Relaxed crystal structures

Ti2Bi (I4/mmm), relaxed in r2SCAN+rVV10:
{"group": "I4/mmm", "cell": {"a": 4.095, "c": 14.612}, "sites": [["Ti", "4c", 0, 0.5, 0], ["Ti", "4e", 0, 0, 0.1558], ["Bi", "4e", 0, 0, 0.354]]}

ZrBi (Cmcm), relaxed in r2SCAN+rVV10:
{"group": "Cmcm", "cell": {"a": 3.859, "b": 10.798, "c": 14.42}, "sites": [["Zr", "4c", 0, 0.1115, 0.25], ["Zr", "8f", 0, 0.4286, 0.1092], ["Bi", "4c", 0, 0.8253, 0.25], ["Bi", "8f", 0, 0.1415, 0.0499]]}
